Relaxed structures from a DFT study of interstitial H near the interface of amorphous HfO2 on amorphous InGaZn4O7

They can include metastable forms and reference structures, such as a clean host or a free molecule. Learned potentials proposed many of the starting structures, and made any amorphous part.

A periodic cell (Ga11HHf40In11O157Zn44, charge +1), relaxed in r2SCAN:
264
Lattice="11 0 0 0 11 0 0 0 26.5684" pbc="T T T"
O 4.375 8.607 0.151
O 10.953 7.103 0.543
O 2.947 6.459 0.661
In 1.469 2.485 0.851
O 6.769 8.95 0.901
O 9.712 9.479 0.865
Zn 0.16 10.758 1.049
Zn 7.325 7.083 1.084
O 6.165 5.525 1.32
Zn 5.891 1.763 1.412
Zn 2.839 8.341 1.444
O 1.286 4.45 1.474
O 5.156 10.951 1.536
O 1.839 9.93 1.553
In 7.984 10.49 1.572
O 10.853 1.539 2.031
Zn 4.413 5.99 1.966
Zn 3.318 0.023 2.174
Zn 10.177 7.918 2.158
O 7.779 1.401 2.339
O 2.617 1.823 2.483
Zn 5.529 9.111 2.482
O 5.384 3.202 2.577
O 8.893 4.068 2.636
Zn 6.915 4.312 2.668
O 8.432 7.223 2.744
Ga 9.292 2.305 2.779
O 4.231 7.777 2.88
Zn 1.472 5.144 3.214
O 3.444 5.391 3.618
O 0.116 6.481 3.648
O 7.044 9.917 3.577
Zn 0.978 1.782 3.714
In 3.729 3.177 3.739
O 10.239 9.144 3.915
In 9.047 5.655 4.043
O 3.988 10.558 4.037
Zn 5.798 0.207 4.371
O 1.712 3.475 4.446
Zn 8.202 8.619 4.378
O 9.942 1.815 4.529
O 7.102 4.819 4.601
Ga 3.614 7.031 4.587
O 2.18 8.332 4.601
Ga 0.391 7.934 4.761
Zn 10.114 10.88 4.791
O 5.033 2.022 5.03
O 1.255 0.269 5.123
Ga 2.729 10.012 5.183
Zn 6.384 3.305 5.454
O 8.243 7.14 5.604
O 5.029 7.352 5.725
O 10.045 4.895 5.791
Zn 1.058 4.659 5.893
Zn 6.498 6.093 6.031
Zn 9.557 3.013 6.095
O 8.959 10.298 6.238
O 2.364 6.07 6.27
O 6.031 10.817 6.391
Ga 1.174 1.365 6.641
O 0.072 7.888 6.577
O 7.776 2.366 6.749
Zn 5.375 8.964 6.725
Zn 4.686 1.274 6.765
O 5.346 4.478 6.852
O 3.281 9.473 6.908
Ga 7.721 0.439 6.965
O 0.455 3.012 6.956
In 9.448 6.472 7.178
O 2.849 1.138 7.397
Zn 3.711 5.288 7.451
Zn 1.996 7.664 7.532
Zn 10.33 9.5 7.506
O 0.048 0.375 7.73
O 7.621 5.509 7.952
O 6.352 8.351 8.347
In 6.588 3.638 8.388
O 5.231 2.006 8.502
Ga 2.654 10.485 8.46
Zn 0.651 3.989 8.698
O 10.63 5.619 8.721
O 7.705 0.225 8.788
O 3.466 6.94 8.845
O 1.348 9.164 8.77
O 2.615 4.171 8.861
O 9.428 8.184 8.903
Zn 3.317 2.377 9.193
Ga 0.23 1.054 9.429
Zn 4.625 8.383 9.453
Zn 5.751 0.52 9.595
In 6.684 6.476 9.551
O 4.175 10.268 9.594
O 2.025 0.782 9.837
O 10.763 2.725 9.901
In 7.685 9.328 9.857
O 5.336 4.902 9.995
Ga 10.013 6.697 10.061
O 10.12 0.014 10.446
O 7.377 3.154 10.386
In 3.298 5.524 10.432
Zn 8.201 1.367 10.464
In 0.177 9.229 10.534
O 6.051 8.023 10.849
O 8.393 6.206 10.855
O 4.048 2.162 11.04
H 10.953 4.521 10.952
O 6.866 0.005 11.125
O 0.449 7.233 11.083
Zn 5.58 3.393 11.365
In 3.38 0.066 11.541
Zn 8.452 4.359 11.536
O 8.96 8.91 11.515
O 10.445 4.51 11.774
Zn 10.691 2.488 11.871
O 2.242 4.66 12.04
O 1.679 9.819 11.962
O 3.753 6.903 12.08
Zn 2.14 7.959 12.196
O 8.998 1.605 12.335
Zn 9.293 10.656 12.307
Zn 2.705 2.741 12.383
Zn 8.317 7.438 12.592
Ga 5.185 7.991 12.586
O 4.715 9.774 12.586
O 1.036 1.812 13
Zn 6.351 10.848 12.994
O 5.125 4.066 13.149
Zn 0.47 5.597 13.081
O 6.569 7.07 13.42
O 3.718 0.97 13.47
O 8.19 4.165 13.474
Zn 3.453 5.166 13.598
O 6.519 1.685 13.805
O 9.615 6.677 13.849
O 1.412 7.185 13.775
Zn 1.05 10.919 13.769
Ga 8.241 2.357 13.917
Zn 6.487 5.121 13.943
O 10.231 10.007 13.868
O 7.204 9.628 14.26
O 2.927 3.255 14.363
Zn 10.761 8.174 14.374
O 10.911 4.303 14.619
Zn 4.073 10.299 14.623
Hf 4.78 2.287 14.689
O 4.528 8.247 14.711
O 2.178 9.761 14.912
Hf 1.125 2.747 15.006
O 9.328 1.553 15.173
Hf 9.271 5.29 15.35
O 3.102 5.79 15.429
Hf 8.764 10.348 15.387
Hf 2.591 7.747 15.452
Hf 6.514 7.87 15.541
O 0.986 0.913 15.648
O 7.261 5.912 15.593
O 4.759 0.729 16.023
O 5.082 3.81 16.034
O 8.487 8.352 16.095
O 8.184 3.752 16.162
O 0.66 7.909 16.17
O 7.545 0.481 16.537
O 10.284 9.991 16.611
O 1.835 3.362 16.808
Hf 1.332 10.321 16.909
O 5.379 6.607 17.002
O 5.886 9.137 17.007
Hf 3.381 4.686 17.132
O 9.802 6.034 17.122
Hf 8.739 2.089 17.223
O 2.915 8.822 17.201
Hf 6.594 4.728 17.366
Hf 10.125 8.036 17.49
Hf 5.848 0.106 17.668
O 10.232 3.529 18.047
O 1.97 0.743 18.113
Hf 4.483 7.955 18.2
O 10.164 1.035 18.283
O 7.245 2.893 18.309
O 2.975 6.279 18.319
Hf 0.902 2.337 18.52
O 4.885 4.301 18.497
O 7.672 5.819 18.721
O 0.354 9.404 18.653
O 8.75 8.686 18.91
O 7.497 0.321 18.998
O 4.74 9.91 18.971
O 5.096 1.519 19.209
O 2.305 3.838 19.214
Hf 9.547 5.125 19.187
O 0.255 6.845 19.29
Hf 9.353 10.624 19.571
O 5.628 7.437 19.837
Hf 4.179 3.256 20.087
Hf 1.818 5.694 20.096
Hf 7.195 2.005 20.317
Hf 7.653 7.719 20.303
O 8.637 3.646 20.375
Hf 1.07 8.803 20.4
O 0.614 2.02 20.515
O 2.731 7.583 20.64
O 2.388 10.339 20.568
Hf 4.348 10.995 20.561
O 10.928 4.687 20.737
O 8.971 1.135 20.847
O 8.958 6.414 20.932
O 5.888 3.434 21.107
O 10.864 10.364 21.058
O 3.323 1.697 21.177
O 3.561 5.015 21.194
O 8.338 9.528 21.282
O 6.155 0.532 21.433
Hf 9.995 2.753 21.576
Hf 4.677 7.383 21.677
Hf 1.571 0.746 21.841
O 4.691 9.456 21.889
O 10.939 7.986 22.057
O 6.694 7.998 22.166
O 1.389 5.936 22.313
Hf 10.195 5.905 22.474
O 7.843 2.54 22.67
O 5.733 5.891 22.651
Hf 6.565 10.05 22.727
Hf 9.87 9.873 22.85
O 10.826 1.158 22.951
O 1.715 3.242 22.951
Hf 6.529 4.072 22.976
O 1.618 9.718 22.992
Hf 2.936 4.671 23.14
O 10.286 3.948 23.21
O 8.259 5.486 23.435
O 3.557 7.286 23.368
Hf 1.527 7.707 23.457
O 4.609 3.48 23.631
O 8.265 10.886 23.566
O 2.364 0.988 23.777
O 8.823 8.263 23.779
Hf 7.092 7.076 24.093
O 5.707 0.584 24.231
Hf 0.519 2.472 24.495
O 10.947 6.716 24.468
O 6.028 8.883 24.512
Hf 7.742 1.509 24.659
O 10.768 9.671 24.735
Hf 4.048 1.88 24.851
Zn 9.12 4.147 24.904
O 2.448 5.671 24.858
O 7.168 3.577 24.975
Hf 1.828 10.427 24.986
O 9.528 2.089 25.114
O 5.587 6.112 25.264
O 2.135 8.412 25.282
Hf 3.899 7.158 25.474
O 2.378 2.908 25.586
Hf 9.843 8.086 25.634
O 10.962 4.104 25.741
O 3.643 0.021 25.775
O 8.184 6.983 25.901
O 0.808 0.866 26.055
Hf 5.537 10.175 26.066
O 7.256 0.395 26.328
Zn 5.888 4.391 26.262
O 5.095 2.593 26.378
Hf 1.087 5.622 26.406

A periodic cell (Ga11HHf40In11O157Zn44, charge -1), relaxed in r2SCAN:
264
Lattice="11 0 0 0 11 0 0 0 26.5684" pbc="T T T"
O 4.382 8.61 0.14
O 10.943 7.106 0.559
O 2.946 6.464 0.67
In 1.447 2.505 0.861
O 6.766 8.954 0.916
O 9.704 9.482 0.876
Zn 7.342 7.095 1.123
Zn 0.133 10.777 1.063
O 6.174 5.536 1.323
Zn 5.902 1.782 1.43
O 1.864 9.961 1.412
O 1.272 4.469 1.482
Zn 2.859 8.356 1.463
O 5.169 10.968 1.525
In 7.98 10.494 1.602
O 10.846 1.554 2.043
Zn 4.425 6.001 1.977
Zn 3.315 0.053 2.13
Zn 10.155 7.911 2.184
O 7.793 1.425 2.334
O 2.614 1.848 2.482
Zn 5.534 9.119 2.513
O 5.39 3.23 2.573
O 8.901 4.108 2.679
Zn 6.922 4.348 2.703
Ga 9.292 2.344 2.809
O 8.421 7.238 2.788
O 4.227 7.787 2.876
Zn 1.467 5.163 3.227
O 3.449 5.401 3.605
O 7.043 9.936 3.58
Zn 0.981 1.83 3.737
In 3.736 3.2 3.748
O 0.112 6.496 3.652
O 10.268 9.171 3.89
O 3.969 10.576 3.979
In 9.042 5.694 4.132
Zn 5.767 0.238 4.352
O 1.716 3.517 4.447
O 9.967 1.871 4.541
Zn 8.223 8.705 4.495
O 7.093 4.86 4.619
Ga 3.604 7.023 4.617
O 2.187 8.353 4.558
Zn 10.169 10.929 4.74
Ga 0.402 7.952 4.759
O 5.023 2.057 5.036
O 1.267 0.291 5.114
Ga 2.743 10.029 5.167
Zn 6.393 3.334 5.49
O 8.274 7.182 5.673
O 5.057 7.358 5.692
Zn 1.047 4.684 5.918
O 10.05 4.946 5.871
Zn 6.538 6.123 6.102
O 8.927 10.335 6.1
Zn 9.565 3.048 6.17
O 2.404 6.088 6.231
O 5.995 10.817 6.32
O 0.088 7.926 6.56
Ga 1.191 1.354 6.675
O 7.761 2.359 6.702
Zn 5.383 8.96 6.728
Zn 4.699 1.299 6.788
Ga 7.686 0.44 6.894
O 5.396 4.5 6.873
O 3.321 9.483 6.864
O 0.474 3.01 6.96
In 9.472 6.58 7.334
O 2.869 1.128 7.387
Zn 10.267 9.579 7.426
Zn 3.757 5.307 7.463
Zn 1.998 7.631 7.53
O 0.093 0.35 7.756
O 7.673 5.476 7.98
O 6.371 8.253 8.3
O 5.228 2.008 8.531
In 6.577 3.636 8.451
Ga 2.694 10.416 8.461
O 7.58 0.095 8.67
Zn 0.754 3.98 8.708
O 10.698 5.578 8.742
O 2.729 4.189 8.812
O 3.497 6.916 8.82
O 9.443 8.377 8.768
O 1.453 9.049 8.777
H 9.411 2.072 9.21
Zn 3.24 2.328 9.226
Zn 4.67 8.34 9.41
Ga 0.237 1.06 9.488
Zn 5.802 0.496 9.591
In 6.749 6.448 9.58
O 4.265 10.221 9.568
O 2.094 0.623 9.801
In 7.743 9.31 9.804
O 5.329 4.944 10.027
O 0.627 2.717 10.121
Zn 8.335 1.453 10.271
In 0.025 8.974 10.341
In 3.289 5.53 10.43
O 7.262 3.176 10.484
Ga 10.276 5.939 10.473
O 10.25 10.888 10.457
O 6.109 8.031 10.828
O 8.426 6.158 10.876
O 7.031 0.071 11.092
O 3.99 2.154 11.064
O 0.558 7.111 11.086
Zn 5.508 3.381 11.376
In 3.345 0.008 11.507
O 8.966 8.892 11.513
Zn 8.368 4.297 11.649
O 10.355 4.588 11.749
Zn 10.757 2.675 11.838
O 1.632 9.787 11.962
O 2.266 4.678 12.096
O 3.75 6.928 12.064
Zn 2.105 7.954 12.179
Zn 9.364 10.697 12.211
O 9.096 1.68 12.294
Zn 2.632 2.725 12.353
Zn 8.305 7.413 12.54
Ga 5.201 7.994 12.517
O 4.759 9.781 12.548
Zn 6.407 10.839 12.91
O 1.003 1.828 13.067
Zn 0.54 5.504 13.063
O 5.124 4.054 13.183
O 6.54 7.071 13.419
O 3.725 0.944 13.471
O 8.165 4.16 13.594
Zn 3.471 5.147 13.623
Zn 1.041 10.89 13.68
O 6.536 1.656 13.79
O 1.383 7.17 13.787
Ga 8.264 2.32 13.852
O 9.552 6.709 13.885
O 10.191 10.035 13.866
Zn 6.458 5.126 13.993
Zn 10.738 8.187 14.312
O 7.142 9.635 14.291
O 2.936 3.235 14.386
Zn 4.078 10.3 14.595
Hf 4.786 2.265 14.664
O 10.93 4.317 14.652
O 4.495 8.278 14.738
O 2.159 9.803 14.924
Hf 1.127 2.735 15.017
O 9.289 1.57 15.19
Hf 9.268 5.299 15.338
O 3.101 5.811 15.439
Hf 2.564 7.77 15.422
Hf 8.732 10.375 15.36
Hf 6.492 7.891 15.519
O 7.25 5.939 15.62
O 0.933 0.937 15.714
O 4.761 0.74 16.04
O 5.105 3.81 16.036
O 8.452 8.383 16.106
O 0.624 7.987 16.157
O 8.199 3.806 16.26
O 7.529 0.49 16.562
O 10.22 10.037 16.631
O 1.868 3.357 16.84
Hf 1.285 10.315 16.891
O 5.351 6.579 17.023
O 5.863 9.124 17.02
Hf 3.408 4.683 17.114
O 9.802 6.058 17.132
Hf 8.734 2.096 17.225
O 2.878 8.785 17.213
Hf 6.595 4.735 17.379
Hf 10.065 8.067 17.45
Hf 5.834 0.095 17.671
O 1.957 0.699 18.14
O 10.258 3.537 18.069
Hf 4.456 7.941 18.197
O 10.143 1.053 18.317
O 7.233 2.865 18.335
O 2.97 6.239 18.351
Hf 0.916 2.314 18.521
O 4.883 4.276 18.513
O 0.298 9.404 18.657
O 7.675 5.828 18.758
O 8.729 8.668 18.925
O 7.477 0.283 19.027
O 4.718 9.892 18.978
O 5.08 1.499 19.226
Hf 9.562 5.121 19.19
O 2.299 3.795 19.274
O 0.282 6.845 19.347
Hf 9.347 10.611 19.573
O 5.614 7.421 19.841
Hf 4.177 3.231 20.096
Hf 1.834 5.671 20.108
Hf 7.195 1.986 20.32
Hf 7.645 7.681 20.299
O 8.64 3.635 20.381
Hf 1.046 8.763 20.38
O 0.617 1.991 20.528
O 2.38 10.3 20.589
Hf 4.34 10.967 20.573
O 10.93 4.671 20.75
O 2.731 7.572 20.656
O 8.968 1.118 20.861
O 8.968 6.402 20.95
O 5.887 3.412 21.122
O 10.863 10.338 21.067
O 3.322 1.665 21.206
O 3.58 5.016 21.212
O 8.336 9.511 21.3
O 6.149 0.515 21.444
Hf 10.001 2.739 21.573
Hf 4.675 7.361 21.679
Hf 1.569 0.712 21.855
O 4.698 9.433 21.901
O 10.944 7.979 22.073
O 6.696 7.972 22.168
O 1.394 5.927 22.33
Hf 10.208 5.89 22.481
O 7.848 2.529 22.683
O 5.738 5.873 22.661
Hf 6.585 10.028 22.718
Hf 9.875 9.861 22.86
O 10.824 1.147 22.957
O 1.731 3.244 22.968
Hf 6.533 4.056 22.986
O 1.618 9.72 23.036
O 10.294 3.933 23.212
Hf 2.95 4.671 23.154
O 3.562 7.274 23.381
O 8.269 5.476 23.452
Hf 1.534 7.707 23.466
O 4.616 3.471 23.643
O 8.271 10.877 23.573
O 2.338 0.985 23.811
O 8.827 8.253 23.79
Hf 7.096 7.066 24.104
O 5.717 0.586 24.244
Hf 0.531 2.458 24.497
O 10.954 6.714 24.485
O 6.052 8.882 24.513
Hf 7.746 1.498 24.666
O 10.759 9.674 24.759
Hf 4.048 1.875 24.864
Zn 9.13 4.133 24.906
O 2.455 5.658 24.874
O 7.173 3.57 24.987
Hf 1.826 10.418 25.041
O 9.534 2.088 25.117
O 5.587 6.105 25.268
O 2.129 8.392 25.296
Hf 3.898 7.149 25.488
O 2.387 2.902 25.605
O 10.975 4.1 25.747
Hf 9.839 8.088 25.651
O 3.658 0.018 25.777
O 8.178 6.988 25.919
O 0.795 0.88 26.066
Hf 5.556 10.174 26.071
O 7.282 0.382 26.332
Zn 5.899 4.389 26.28
O 5.102 2.591 26.384
Hf 1.084 5.635 26.414

A periodic cell (Ga11HHf40In11O157Zn44, charge -1), relaxed in r2SCAN:
264
Lattice="11 0 0 0 11 0 0 0 26.5684" pbc="T T T"
O 4.395 8.6 0.136
O 10.952 7.105 0.562
O 2.952 6.463 0.663
In 1.459 2.511 0.846
O 6.774 8.954 0.925
O 9.718 9.483 0.885
Zn 7.351 7.097 1.122
Zn 0.148 10.778 1.058
O 6.183 5.538 1.319
Zn 5.913 1.78 1.429
O 1.87 9.961 1.445
O 1.28 4.472 1.479
Zn 2.863 8.357 1.451
O 5.177 10.966 1.521
In 7.99 10.496 1.598
O 10.858 1.563 2.035
Zn 4.436 6.016 1.968
Zn 3.329 0.056 2.135
Zn 10.17 7.919 2.189
O 7.81 1.431 2.322
O 2.63 1.856 2.467
Zn 5.536 9.129 2.518
O 5.421 3.226 2.585
O 8.916 4.122 2.688
Zn 6.939 4.363 2.7
Ga 9.304 2.356 2.792
O 8.43 7.252 2.79
O 4.226 7.796 2.872
Zn 1.479 5.175 3.221
O 3.464 5.405 3.592
O 7.046 9.95 3.586
Zn 0.993 1.839 3.716
In 3.745 3.209 3.73
O 0.123 6.513 3.653
O 10.264 9.183 3.918
O 3.991 10.589 3.995
In 9.053 5.718 4.137
Zn 5.792 0.243 4.379
O 1.725 3.521 4.44
O 9.966 1.885 4.532
Zn 8.219 8.713 4.488
O 7.106 4.885 4.619
Ga 3.607 7.029 4.616
O 2.192 8.372 4.561
Zn 10.151 10.946 4.747
Ga 0.41 7.961 4.774
O 5.032 2.059 5.026
O 1.273 0.316 5.096
Ga 2.741 10.047 5.158
Zn 6.384 3.355 5.462
O 8.287 7.208 5.68
O 5.082 7.41 5.658
Zn 1.058 4.702 5.911
O 10.057 4.986 5.887
Zn 9.572 3.088 6.123
Zn 6.533 6.153 6.09
O 8.897 10.383 6.116
O 2.412 6.103 6.178
O 6.02 10.86 6.378
Ga 1.179 1.389 6.643
O 0.114 7.941 6.58
O 7.78 2.433 6.723
Zn 5.374 8.991 6.726
Zn 4.675 1.307 6.766
O 5.372 4.5 6.831
Ga 7.701 0.514 6.949
O 0.467 3.037 6.941
O 3.297 9.524 6.874
O 2.847 1.158 7.394
Zn 3.738 5.302 7.434
In 9.467 6.614 7.357
Zn 10.235 9.578 7.396
Zn 2.075 7.704 7.509
O 0.076 0.349 7.697
O 7.611 5.564 7.976
O 6.381 8.398 8.329
In 6.576 3.683 8.408
O 5.214 2.062 8.477
Ga 2.645 10.5 8.466
O 3.659 6.932 8.607
O 7.729 0.324 8.762
Zn 0.637 3.946 8.753
O 10.682 5.641 8.801
O 9.407 8.42 8.77
O 1.43 9.121 8.791
O 2.6 4.201 8.854
Zn 3.29 2.414 9.209
Ga 0.221 0.959 9.444
Zn 4.623 8.415 9.38
In 6.663 6.49 9.599
O 4.172 10.287 9.583
Zn 5.663 0.657 9.69
O 2.025 0.805 9.83
O 10.666 2.632 9.81
In 7.667 9.404 9.781
O 5.283 4.911 10.002
In 10.975 8.967 10.326
Zn 8.225 1.389 10.44
O 7.333 3.152 10.394
In 3.245 5.637 10.418
O 10.135 10.884 10.41
Ga 10.145 5.959 10.507
H 2.163 7.165 10.479
O 5.937 8.007 10.83
O 8.295 6.111 10.91
O 4.087 2.082 11.011
O 6.823 0.063 11.09
Zn 5.527 3.414 11.348
O 10.992 7.261 11.436
O 8.733 8.987 11.53
In 3.322 10.96 11.545
Zn 8.362 4.262 11.663
O 10.358 4.557 11.722
Zn 10.771 2.653 11.776
O 1.618 9.74 11.925
O 2.255 4.568 12.044
Zn 2.075 7.813 12.032
O 9.067 1.63 12.283
O 3.854 6.709 12.344
Zn 9.394 10.658 12.251
Zn 2.745 2.676 12.377
Zn 8.347 7.423 12.546
Ga 5.191 7.929 12.596
O 4.71 9.72 12.619
Zn 6.388 10.762 12.945
O 1.016 1.816 12.966
Zn 0.584 5.436 13.025
O 5.186 3.97 13.188
O 3.722 0.954 13.449
O 6.596 7.06 13.45
O 8.179 4.11 13.592
Zn 3.513 5.145 13.591
O 1.432 7.122 13.73
Zn 1.056 10.856 13.673
O 6.557 1.588 13.821
Ga 8.267 2.278 13.875
O 9.51 6.689 13.938
O 10.216 9.977 13.861
Zn 6.484 5.123 13.964
Zn 10.786 8.115 14.233
O 7.158 9.605 14.32
O 2.965 3.23 14.382
O 10.944 4.28 14.624
Zn 4.1 10.27 14.614
Hf 4.817 2.246 14.67
O 4.543 8.237 14.799
O 2.197 9.752 14.886
Hf 1.155 2.708 14.975
O 9.321 1.528 15.183
Hf 9.289 5.26 15.343
Hf 2.591 7.718 15.379
Hf 8.758 10.331 15.371
O 3.102 5.762 15.468
Hf 6.526 7.85 15.543
O 0.992 0.88 15.611
O 7.263 5.89 15.631
O 4.777 0.686 16.025
O 5.104 3.76 16.056
O 0.648 7.937 16.115
O 8.476 8.365 16.14
O 8.203 3.76 16.25
O 7.556 0.456 16.57
O 10.272 10.01 16.617
O 1.844 3.317 16.817
Hf 1.327 10.274 16.851
O 5.382 6.545 17.04
Hf 3.397 4.638 17.126
O 9.822 6.023 17.137
O 5.901 9.09 17.052
Hf 8.744 2.068 17.224
O 2.896 8.747 17.185
Hf 6.603 4.709 17.38
Hf 10.115 8.035 17.437
Hf 5.851 0.057 17.67
O 1.956 0.684 18.091
O 10.26 3.509 18.075
Hf 4.465 7.915 18.187
O 10.153 1.022 18.31
O 7.249 2.833 18.34
O 2.986 6.208 18.364
Hf 0.919 2.29 18.514
O 4.895 4.253 18.519
O 0.352 9.367 18.634
O 7.687 5.803 18.761
O 8.779 8.637 18.933
O 7.482 0.245 19.037
O 4.704 9.873 18.97
O 5.092 1.475 19.226
O 2.315 3.771 19.247
Hf 9.575 5.103 19.189
O 0.295 6.816 19.344
Hf 9.357 10.588 19.569
O 5.628 7.41 19.84
Hf 4.191 3.208 20.094
Hf 1.85 5.649 20.102
Hf 7.207 1.964 20.32
Hf 7.661 7.659 20.288
O 8.648 3.618 20.387
Hf 1.062 8.744 20.37
O 0.629 1.97 20.522
O 2.39 10.285 20.585
Hf 4.352 10.947 20.57
O 2.741 7.55 20.659
O 10.943 4.648 20.751
O 8.982 1.1 20.856
O 8.979 6.381 20.951
O 5.899 3.389 21.124
O 10.873 10.314 21.054
O 3.332 1.644 21.201
O 3.584 4.984 21.213
O 8.345 9.494 21.299
O 6.16 0.497 21.447
Hf 10.013 2.722 21.569
Hf 4.69 7.345 21.675
Hf 1.581 0.695 21.85
O 4.713 9.414 21.899
O 10.955 7.959 22.072
O 6.713 7.951 22.165
O 1.404 5.907 22.333
Hf 10.22 5.872 22.477
O 7.86 2.51 22.686
O 5.749 5.855 22.66
Hf 6.604 10.005 22.711
Hf 9.89 9.844 22.854
O 10.835 1.125 22.954
O 1.734 3.222 22.953
Hf 6.543 4.038 22.984
O 1.619 9.707 23.031
O 10.305 3.914 23.212
Hf 2.954 4.647 23.153
O 3.576 7.269 23.378
O 8.282 5.459 23.457
Hf 1.546 7.689 23.461
O 4.625 3.454 23.64
O 8.284 10.859 23.571
O 2.356 0.97 23.804
O 8.842 8.238 23.787
Hf 7.11 7.052 24.101
O 5.726 0.578 24.25
Hf 0.538 2.446 24.489
O 10.967 6.702 24.492
O 6.068 8.871 24.511
Hf 7.76 1.483 24.659
O 10.766 9.668 24.761
Hf 4.061 1.86 24.863
Zn 9.139 4.118 24.906
O 2.466 5.651 24.869
O 7.179 3.553 24.988
Hf 1.833 10.408 25.029
O 9.545 2.076 25.12
O 5.599 6.094 25.266
O 2.138 8.385 25.293
Hf 3.911 7.141 25.481
O 2.396 2.897 25.587
O 10.987 4.089 25.748
Hf 9.851 8.08 25.65
O 3.664 0.005 25.777
O 8.187 6.986 25.921
O 0.811 0.872 26.063
Hf 5.566 10.165 26.067
O 7.291 0.373 26.33
Zn 5.907 4.381 26.277
O 5.098 2.589 26.391
Hf 1.09 5.635 26.406
